Relaxed structures: AuInCr4S8

One point defect at a time was put into AuInCr4S8: S vacancy (next to 3 Cr and 1 In); In-on-Cr antisite; Cr interstitial. The perfect cell has 28 atoms. Its lattice was held, and the atoms relaxed.

A neutral S vacancy (next to 3 Cr and 1 In) in AuInCr4S8 (F-43m), 28-atom cell, spin-polarized, relaxed in r2SCAN:
27
Lattice="5.1081 -5.1081 0 5.1081 5.1081 0 0 0 10.2162" pbc="T T T"
S 3.948 -1.169 1.167
S 6.277 1.16 1.167
Cr 6.385 -1.277 1.28
Cr 3.825 1.283 1.301
S 6.52 -3.681 1.395
S 8.789 -1.412 1.395
In 2.965 -2.965 2.937
S 6.526 -1.417 3.664
Cr 1.379 1.293 3.748
S 3.715 1.393 3.678
Cr 3.815 3.729 3.748
S 1.124 -1.124 3.92
Au 5.13 -0.022 5.128
S 6.166 -3.921 6.168
S 9.029 -1.058 6.168
Cr 1.258 -1.258 6.368
Cr 3.741 -3.741 6.477
S 3.644 -1.382 6.514
S 6.49 1.464 6.514
In 7.628 -2.52 7.621
S 3.665 -3.665 8.814
S 1.384 -1.384 8.774
Cr 3.762 -1.29 8.931
Cr 6.398 1.346 8.931
S 6.215 -1.107 9.062
S 3.948 1.16 9.068
Au 5.092 -5.092 10.204

A neutral S vacancy (next to 3 Cr and 1 In) in AuInCr4S8 (F-43m), 28-atom cell, spin-polarized, relaxed in PBEsol:
27
Lattice="5.0404 -5.0404 0 5.0404 5.0404 0 0 0 10.0809" pbc="T T T"
S 3.905 -1.151 1.152
S 6.191 1.135 1.152
Cr 6.297 -1.257 1.262
Cr 3.778 1.263 1.297
S 6.436 -3.629 1.374
S 8.669 -1.395 1.374
In 2.963 -2.963 2.937
S 6.438 -1.398 3.615
S 3.652 1.388 3.629
Cr 1.344 1.27 3.699
Cr 3.77 3.696 3.699
S 1.107 -1.107 3.874
Au 5.052 -0.012 5.049
S 6.066 -3.884 6.066
S 8.925 -1.025 6.066
Cr 1.237 -1.237 6.279
Cr 3.691 -3.691 6.364
S 3.592 -1.36 6.431
S 6.4 1.448 6.431
In 7.53 -2.49 7.52
S 3.615 -3.615 8.681
S 1.369 -1.369 8.653
Cr 3.715 -1.277 8.816
Cr 6.317 1.326 8.816
S 6.117 -1.076 8.961
S 3.915 1.126 8.975
Au 5.021 -5.021 10.062

A neutral In-on-Cr antisite in AuInCr4S8 (F-43m), 28-atom cell, spin-polarized, relaxed in r2SCAN:
28
Lattice="5.1081 -5.1081 0 5.1081 5.1081 0 0 0 10.2162" pbc="T T T"
Au 5.083 -5.083 0.03
S 3.994 -1.126 1.147
S 6.234 1.114 1.147
Cr 6.424 -1.315 1.319
Cr 3.789 1.32 1.305
S 6.525 -3.676 1.402
S 8.784 -1.417 1.402
In 2.554 -2.554 2.519
S 6.508 -1.4 3.672
S 3.665 1.443 3.671
Cr 6.401 -3.759 3.759
Cr 8.868 -1.293 3.759
S 1.093 -1.093 3.828
S 3.953 -3.953 3.969
Au 5.056 0.053 5.01
S 6.228 -3.865 6.205
S 8.973 -1.12 6.205
Cr 3.802 -3.802 6.435
In 1.334 -1.334 6.431
S 3.865 -1.439 6.566
S 6.547 1.243 6.566
In 2.554 2.554 7.69
S 3.708 -3.708 8.811
Cr 3.83 -1.336 8.941
Cr 6.444 1.278 8.941
S 1.458 -1.458 8.985
S 6.258 -1.15 9.122
S 3.987 1.121 9.082

A neutral In-on-Cr antisite in AuInCr4S8 (F-43m), 28-atom cell, spin-polarized, relaxed in PBEsol:
28
Lattice="5.0404 -5.0404 0 5.0404 5.0404 0 0 0 10.0809" pbc="T T T"
Au 5.024 -5.024 0.03
S 3.958 -1.095 1.12
S 6.135 1.082 1.12
Cr 6.336 -1.295 1.299
Cr 3.741 1.3 1.285
S 6.442 -3.621 1.38
S 8.661 -1.401 1.38
In 2.518 -2.518 2.485
S 6.417 -1.376 3.616
S 3.612 1.429 3.619
Cr 6.31 -3.704 3.706
Cr 8.744 -1.27 3.706
S 1.05 -1.05 3.76
S 3.912 -3.912 3.933
Au 4.99 0.05 4.955
S 6.124 -3.798 6.096
S 8.838 -1.083 6.096
Cr 3.753 -3.753 6.349
In 1.311 -1.311 6.341
S 3.833 -1.427 6.492
S 6.468 1.208 6.492
In 2.527 2.513 7.593
S 3.661 -3.661 8.695
Cr 3.789 -1.322 8.829
Cr 6.363 1.252 8.829
S 1.454 -1.454 8.89
S 6.165 -1.125 9.017
S 3.957 1.084 8.979

A neutral Cr interstitial in AuInCr4S8 (F-43m), 28-atom cell, spin-polarized, relaxed in r2SCAN:
{"group": "C2", "cell": {"a": 10.216, "b": 10.216, "c": 10.216, "beta": 90.0}, "sites": [["Au", "2a", 0, 0.9975, 0], ["Au", "2b", 0, 0.4236, 0.5], ["Cr", "2b", 0, 0.68, 0.5], ["Cr", "4c", 0.1236, 0.1235, 0.3653], ["Cr", "4c", 0.1274, 0.369, 0.1204], ["Cr", "4c", 0.1306, 0.6271, 0.8801], ["Cr", "4c", 0.1314, 0.8755, 0.6412], ["In", "4c", 0.2467, 0.2466, 0.753], ["S", "4c", 0.1089, 0.8769, 0.3922], ["S", "4c", 0.109, 0.6078, 0.1134], ["S", "4c", 0.1096, 0.3886, 0.8884], ["S", "4c", 0.113, 0.1081, 0.6093], ["S", "4c", 0.137, 0.1364, 0.1325], ["S", "4c", 0.1405, 0.8585, 0.8703], ["S", "4c", 0.1432, 0.3558, 0.3475], ["S", "4c", 0.1484, 0.6256, 0.6521]]}

A neutral Cr interstitial in AuInCr4S8 (F-43m), 28-atom cell, spin-polarized, relaxed in PBEsol:
{"group": "C2", "cell": {"a": 10.081, "b": 10.081, "c": 10.081, "beta": 90.0}, "sites": [["Au", "2a", 0, 0.9984, 0], ["Au", "2b", 0, 0.4429, 0.5], ["Cr", "2b", 0, 0.7019, 0.5], ["Cr", "4c", 0.1252, 0.1214, 0.3704], ["Cr", "4c", 0.1281, 0.6255, 0.8764], ["Cr", "4c", 0.1285, 0.3677, 0.1224], ["Cr", "4c", 0.1305, 0.8694, 0.6377], ["In", "4c", 0.2456, 0.2437, 0.7533], ["S", "4c", 0.1073, 0.3884, 0.8898], ["S", "4c", 0.1083, 0.878, 0.3935], ["S", "4c", 0.1086, 0.6048, 0.1099], ["S", "4c", 0.1102, 0.1019, 0.6089], ["S", "4c", 0.1391, 0.1345, 0.1368], ["S", "4c", 0.1394, 0.8573, 0.8674], ["S", "4c", 0.143, 0.3536, 0.3505], ["S", "4c", 0.1453, 0.632, 0.6471]]}
